Relaxed structures: Pnma Ni3B(001) on R-3m MgCN2(01-12)

1 cell of Ni3B(001) on 2 of MgCN2(01-12), with [100] along [01-1-1]; the film is strained by −0.8% and −1.5% in the plane and +1.5% along its normal. The learned potential PET-MAD placed the film on the substrate, for up to three pairs of terminations. DFT then relaxed up to 6 Å on each side of the interface, with the rest of the substrate held and the rest of the film rigid, and the same atoms of each slab alone.

The interface (12 B, 14 C, 14 Mg, 28 N and 36 Ni atoms), relaxed in r2SCAN+rVV10:
104
Lattice="0 5.0642 0 -6.4857 0 0 0 0 44.8" pbc="T T F"
N -4.866 2.479 7.258
N -1.623 2.479 7.258
C -4.864 1.314 7.584
C -1.621 1.314 7.584
Mg -3.244 3.781 7.698
Mg -0.001 3.781 7.698
N -4.865 0.133 7.952
N -1.622 0.133 7.952
N -3.244 3.556 9.83
N -0.001 3.556 9.83
C -3.244 2.411 10.244
C -0.001 2.411 10.244
Mg -4.866 4.945 10.193
Mg -1.623 4.945 10.193
N -3.243 1.263 10.656
N -0.001 1.263 10.656
N -4.864 4.582 12.375
N -1.621 4.582 12.375
Mg -3.243 0.911 12.828
Mg 0 0.911 12.828
C -4.864 3.443 12.828
C -1.621 3.443 12.828
N -4.864 2.304 13.281
N -1.621 2.304 13.281
N -3.243 0.556 14.985
N 0 0.556 14.985
Mg -4.864 1.949 15.438
Mg -1.621 1.949 15.438
C -3.243 4.481 15.438
C 0 4.481 15.438
N -3.243 3.343 15.891
N 0 3.343 15.891
N -4.864 1.594 17.594
N -1.621 1.594 17.594
C -4.864 0.456 18.047
C -1.621 0.456 18.047
Mg -3.243 2.988 18.047
Mg 0 2.988 18.047
N -4.864 4.381 18.5
N -1.621 4.381 18.5
N -3.243 2.633 20.212
N 0 2.625 20.211
C -3.243 1.496 20.66
C 0 1.488 20.665
Mg -4.872 4.028 20.658
Mg -1.614 4.028 20.658
N -3.243 0.357 21.107
N 0 0.353 21.119
N -4.87 3.675 22.827
N -1.617 3.675 22.827
Mg -3.243 0 23.244
C -4.882 2.537 23.276
C -1.604 2.537 23.276
Mg 0 5.043 23.338
N -4.895 1.382 23.693
N -1.592 1.382 23.692
Ni -4.504 0.976 25.61
Ni -1.981 0.977 25.609
B -3.243 4.622 25.73
Ni 0.001 2.288 25.773
Ni -4.492 3.433 26.448
Ni -1.993 3.433 26.448
Ni 0 4.94 26.634
B -3.243 1.958 26.913
B 0.001 3.15 27.459
Ni -3.243 0.149 27.698
Ni -5.251 1.609 27.883
Ni -1.233 1.609 27.882
Ni -5.249 4.161 28.687
Ni -1.236 4.161 28.687
Ni -3.243 2.653 28.803
B 0.001 0.595 29.133
B -3.243 4.47 29.603
Ni 0 2.411 29.945
Ni -4.465 0.92 30.073
Ni -2.022 0.922 30.069
Ni -4.467 3.46 30.881
Ni -2.017 3.462 30.883
Ni -0.006 4.935 30.991
B -3.241 1.947 31.314
B -6.484 3.132 31.822
Ni -3.236 0.145 32.147
Ni -5.26 1.618 32.257
Ni -1.224 1.615 32.256
Ni -5.256 4.164 33.066
Ni -1.225 4.163 33.071
Ni -3.242 2.675 33.171
B -6.485 0.608 33.525
B -3.243 4.482 34.008
Ni 0 2.421 34.306
Ni -4.474 0.934 34.463
Ni -2.012 0.935 34.463
Ni -4.477 3.426 35.234
Ni -2.011 3.425 35.237
Ni 0 4.955 35.389
B -3.244 1.908 35.738
B 0 3.103 36.179
Ni -3.241 0.101 36.491
Ni -5.232 1.637 36.754
Ni -1.251 1.637 36.756
Ni -3.243 2.86 37.398
Ni -5.251 4.129 37.386
Ni -1.233 4.13 37.387
B -6.484 0.476 37.573

The strained slab of Pnma Ni3B(001) alone (12 B and 36 Ni atoms), relaxed in r2SCAN+rVV10:
48
Lattice="0 5.0642 0 -6.4857 0 0 0 0 25.6" pbc="T T F"
B -3.242 4.604 6.793
Ni -4.488 0.938 6.977
Ni -1.996 0.938 6.977
Ni -6.485 2.238 6.966
Ni -4.49 3.454 7.628
Ni -1.994 3.454 7.628
Ni -6.485 4.988 7.876
B -3.242 1.969 8.153
B -6.485 3.181 8.62
Ni -3.242 0.132 8.991
Ni -5.26 1.654 9.13
Ni -1.224 1.654 9.128
Ni -5.256 4.149 9.908
Ni -1.228 4.148 9.907
Ni -3.242 2.661 10.042
B -6.485 0.598 10.355
B -3.242 4.469 10.85
Ni -6.485 2.41 11.197
Ni -4.468 0.917 11.301
Ni -2.018 0.919 11.297
Ni -4.466 3.46 12.113
Ni -2.016 3.463 12.115
Ni -0.005 4.936 12.224
B -3.24 1.947 12.546
B -6.483 3.133 13.054
Ni -3.235 0.145 13.379
Ni -5.259 1.619 13.49
Ni -1.222 1.616 13.488
Ni -5.255 4.165 14.299
Ni -1.224 4.163 14.304
Ni -3.241 2.676 14.404
B -6.484 0.608 14.758
B -3.242 4.483 15.24
Ni 0.001 2.421 15.538
Ni -4.473 0.934 15.695
Ni -2.011 0.935 15.695
Ni -4.476 3.426 16.467
Ni -2.01 3.426 16.469
Ni -6.485 4.955 16.621
B -3.243 1.908 16.97
B 0.001 3.104 17.411
Ni -3.24 0.101 17.723
Ni -5.231 1.637 17.987
Ni -1.25 1.638 17.988
Ni -3.242 2.86 18.63
Ni -5.25 4.129 18.618
Ni -1.232 4.13 18.62
B -6.483 0.476 18.806

The interface (12 B, 14 C, 14 Mg, 28 N and 36 Ni atoms), relaxed in r2SCAN+rVV10:
104
Lattice="0 5.0642 0 -6.4857 0 0 0 0 44.8" pbc="T T F"
N -4.866 2.479 7.183
N -1.623 2.479 7.183
C -4.864 1.314 7.508
C -1.621 1.314 7.508
Mg -3.244 3.781 7.622
Mg -0.001 3.781 7.622
N -4.865 0.133 7.876
N -1.622 0.133 7.876
N -3.244 3.556 9.755
N -0.001 3.556 9.755
Mg -4.866 4.945 10.117
Mg -1.623 4.945 10.117
C -3.244 2.411 10.168
C -0.001 2.411 10.168
N -3.243 1.263 10.58
N -0.001 1.263 10.58
N -4.864 4.582 12.299
N -1.621 4.582 12.299
Mg -3.243 0.911 12.752
Mg 0 0.911 12.752
C -4.864 3.443 12.752
C -1.621 3.443 12.752
N -4.864 2.304 13.206
N -1.621 2.304 13.206
N -3.243 0.556 14.909
N 0 0.556 14.909
Mg -4.864 1.949 15.362
Mg -1.621 1.949 15.362
C -3.243 4.481 15.362
C 0 4.481 15.362
N -3.243 3.343 15.815
N 0 3.343 15.815
N -4.864 1.594 17.518
N -1.621 1.594 17.518
C -4.864 0.456 17.971
C -1.621 0.456 17.971
Mg -3.243 2.988 17.971
Mg 0 2.988 17.971
N -4.864 4.381 18.424
N -1.621 4.381 18.424
N -3.243 2.633 20.136
N 0 2.63 20.145
C -3.243 1.495 20.587
C 0 1.489 20.583
Mg -4.857 4.029 20.584
Mg -1.628 4.029 20.584
N 0 0.346 21.02
N -3.243 0.359 21.037
N -4.845 3.693 22.767
N -1.64 3.693 22.767
Mg -3.242 0.02 23.235
C -4.866 2.548 23.197
C -1.618 2.549 23.197
Mg 0.001 5.036 23.167
N -4.878 1.389 23.591
N -1.607 1.389 23.591
Ni -5.208 0.802 25.429
Ni -1.276 0.802 25.428
Ni -3.242 2.274 25.767
B -6.485 4.394 25.929
B -3.242 0.399 26.272
Ni -6.485 2.562 26.655
Ni -4.507 4.02 26.76
Ni -1.976 4.02 26.759
Ni -4.489 1.468 27.629
Ni -1.995 1.467 27.629
Ni -6.484 0.007 27.754
B -3.242 2.98 28.004
B -6.484 1.823 28.554
Ni -3.242 4.787 28.857
Ni -5.254 3.321 28.99
Ni -1.229 3.321 28.988
Ni -5.257 0.786 29.809
Ni -1.226 0.786 29.808
Ni -3.241 2.268 29.904
B -6.484 4.34 30.235
B -3.24 0.458 30.742
Ni -0.003 2.534 31.065
Ni -4.465 4.008 31.176
Ni -2.016 4.006 31.173
Ni -4.465 1.477 31.994
Ni -2.015 1.474 31.996
Ni -0.004 0.001 32.105
B -3.24 2.99 32.428
B 0 1.806 32.938
Ni -3.242 4.791 33.271
Ni -5.254 3.325 33.352
Ni -1.23 3.324 33.353
Ni -5.253 0.785 34.179
Ni -1.232 0.785 34.183
Ni -3.244 2.247 34.295
B -6.485 4.348 34.6
B -3.242 0.456 35.162
Ni -6.484 2.526 35.368
Ni -4.473 3.996 35.531
Ni -2.012 3.994 35.532
Ni -4.49 1.476 36.424
Ni -1.995 1.48 36.423
Ni -0.002 0.043 36.495
B -3.243 2.937 36.946
B -6.485 1.855 37.225
Ni -3.241 4.763 37.46
Ni -5.274 3.359 37.631
Ni -1.207 3.359 37.633

The strained slab of Pnma Ni3B(001) alone (12 B and 36 Ni atoms), relaxed in r2SCAN+rVV10:
48
Lattice="0 5.0642 0 -6.4857 0 0 0 0 25.6" pbc="T T F"
Ni -5.281 0.808 6.744
Ni -1.2 0.808 6.743
Ni -3.24 2.228 6.922
B -6.484 4.362 7.15
B -3.241 0.387 7.415
Ni -6.484 2.555 7.886
Ni -4.493 4.007 7.961
Ni -1.989 4.009 7.961
Ni -4.473 1.463 8.846
Ni -2.009 1.462 8.846
Ni -6.483 5.05 9
B -3.24 2.98 9.212
B -6.483 1.807 9.783
Ni -3.241 4.775 10.076
Ni -5.252 3.306 10.207
Ni -1.229 3.306 10.205
Ni -5.251 0.779 11.028
Ni -1.23 0.779 11.027
Ni -3.24 2.263 11.116
B -6.483 4.333 11.446
B -3.239 0.451 11.958
Ni -0.002 2.528 12.281
Ni -4.463 4.002 12.392
Ni -2.014 4 12.389
Ni -4.464 1.47 13.21
Ni -2.014 1.468 13.212
Ni -0.003 5.059 13.321
B -3.239 2.984 13.644
B -6.484 1.8 14.154
Ni -3.24 4.784 14.487
Ni -5.253 3.318 14.568
Ni -1.229 3.318 14.569
Ni -5.251 0.779 15.395
Ni -1.231 0.779 15.399
Ni -3.242 2.241 15.511
B -6.483 4.342 15.816
B -3.24 0.45 16.378
Ni -6.483 2.52 16.584
Ni -4.471 3.99 16.747
Ni -2.011 3.988 16.748
Ni -4.489 1.47 17.64
Ni -1.994 1.474 17.639
Ni 0 0.037 17.712
B -3.241 2.931 18.162
B -6.484 1.849 18.441
Ni -3.239 4.757 18.676
Ni -5.273 3.352 18.847
Ni -1.205 3.353 18.849

The interface (12 B, 14 C, 14 Mg, 28 N and 36 Ni atoms), relaxed in r2SCAN+rVV10:
104
Lattice="0 5.0642 0 -6.4857 0 0 0 0 44.8" pbc="T T F"
N -4.866 2.479 7.245
N -1.623 2.479 7.245
C -4.864 1.314 7.571
C -1.621 1.314 7.571
Mg -3.244 3.781 7.684
Mg -0.001 3.781 7.684
N -4.865 0.133 7.938
N -1.622 0.133 7.938
N -3.244 3.556 9.817
N -0.001 3.556 9.817
C -3.244 2.411 10.23
C -0.001 2.411 10.23
Mg -4.866 4.945 10.179
Mg -1.623 4.945 10.179
N -3.243 1.263 10.643
N -0.001 1.263 10.643
N -4.864 4.582 12.362
N -1.621 4.582 12.362
Mg -3.243 0.911 12.815
Mg 0 0.911 12.815
C -4.864 3.443 12.815
C -1.621 3.443 12.815
N -4.864 2.304 13.268
N -1.621 2.304 13.268
N -3.243 0.556 14.971
N 0 0.556 14.971
Mg -4.864 1.949 15.424
Mg -1.621 1.949 15.424
C -3.243 4.481 15.424
C 0 4.481 15.424
N -3.243 3.343 15.877
N 0 3.343 15.877
N -4.864 1.594 17.581
N -1.621 1.594 17.581
C -4.864 0.456 18.034
C -1.621 0.456 18.034
Mg -3.243 2.988 18.034
Mg 0 2.988 18.034
N -4.864 4.381 18.487
N -1.621 4.381 18.487
N -6.464 2.625 20.195
N -3.266 2.625 20.194
C -3.244 1.492 20.649
C -0.001 1.491 20.648
Mg -4.865 4.053 20.61
Mg -1.623 3.957 20.715
N -3.229 0.357 21.105
N -0.017 0.355 21.102
N -1.626 3.569 22.839
N -4.864 3.774 22.811
Mg -3.173 0.029 23.227
Mg -0.07 0.025 23.221
C -4.866 2.658 23.255
N -4.869 1.508 23.719
N -1.622 1.399 23.888
C -1.629 2.783 23.855
B -1.588 0.675 25.133
B -4.883 1.286 25.249
Ni -1.646 3.683 25.547
Ni -6.143 5.011 25.975
Ni -3.644 5 25.981
Ni -6.144 2.397 26.514
Ni -3.639 2.395 26.52
Ni -1.653 0.861 26.988
B -4.891 3.853 27.121
B -1.649 2.739 27.459
Ni -4.89 0.669 27.956
Ni -2.888 4.149 28.111
Ni -0.405 4.149 28.109
Ni -2.885 1.739 28.865
Ni -0.411 1.739 28.861
Ni -4.891 3.211 29.039
B -1.646 0.211 29.301
B -4.891 1.401 29.814
Ni -1.648 3.473 30.183
Ni -6.122 4.965 30.271
Ni -3.662 4.963 30.268
Ni -6.115 2.413 31.083
Ni -3.666 2.41 31.085
Ni -1.654 0.937 31.194
B -4.89 3.926 31.516
B -1.647 2.74 32.025
Ni -4.885 0.664 32.349
Ni -2.872 4.257 32.459
Ni -0.423 4.254 32.46
Ni -2.873 1.724 33.277
Ni -0.42 1.721 33.273
Ni -4.89 3.206 33.384
B -1.648 0.205 33.699
B -4.892 1.403 34.204
Ni -1.649 3.469 34.536
Ni -6.118 4.947 34.658
Ni -3.665 4.948 34.658
Ni -1.649 0.937 35.54
Ni -6.122 2.431 35.453
Ni -3.662 2.432 35.453
B -4.892 3.961 35.931
B -1.65 2.764 36.436
Ni -4.891 0.676 36.73
Ni -2.883 4.293 36.882
Ni -0.414 4.291 36.882
Ni -2.843 1.65 37.55
Ni -0.454 1.653 37.551
Ni -4.891 2.978 37.571

The strained slab of Pnma Ni3B(001) alone (12 B and 36 Ni atoms), relaxed in r2SCAN+rVV10:
48
Lattice="0 5.0642 0 -6.4857 0 0 0 0 25.6" pbc="T T F"
B -1.653 5.042 6.651
Ni -1.652 3.228 6.992
B -4.895 1.202 7.116
Ni -6.224 4.912 7.204
Ni -3.567 4.912 7.203
Ni -6.133 2.4 7.918
Ni -3.657 2.4 7.917
Ni -1.652 0.9 8.284
B -4.895 3.864 8.439
B -1.651 2.752 8.922
Ni -4.894 0.641 9.213
Ni -2.898 4.19 9.444
Ni -0.405 4.191 9.446
Ni -2.897 1.723 10.205
Ni -0.406 1.723 10.205
Ni -4.894 3.217 10.359
B -1.652 0.214 10.64
B -4.895 1.394 11.118
Ni -1.652 3.461 11.493
Ni -6.12 4.96 11.611
Ni -3.671 4.958 11.606
Ni -6.118 2.404 12.414
Ni -3.669 2.402 12.416
Ni -1.657 0.929 12.525
B -4.893 3.917 12.847
B -1.65 2.732 13.355
Ni -4.888 0.655 13.68
Ni -2.875 4.249 13.789
Ni -0.426 4.246 13.791
Ni -2.876 1.715 14.607
Ni -0.423 1.713 14.603
Ni -4.893 3.197 14.715
B -1.651 0.197 15.03
B -4.895 1.394 15.535
Ni -1.652 3.461 15.867
Ni -6.121 4.939 15.989
Ni -3.668 4.94 15.989
Ni -6.125 2.422 16.783
Ni -3.665 2.423 16.784
Ni -1.652 0.928 16.87
B -4.895 3.952 17.261
B -1.653 2.755 17.767
Ni -4.894 0.667 18.061
Ni -2.886 4.284 18.212
Ni -0.417 4.282 18.213
Ni -2.846 1.641 18.881
Ni -0.457 1.644 18.881
Ni -4.894 2.97 18.902
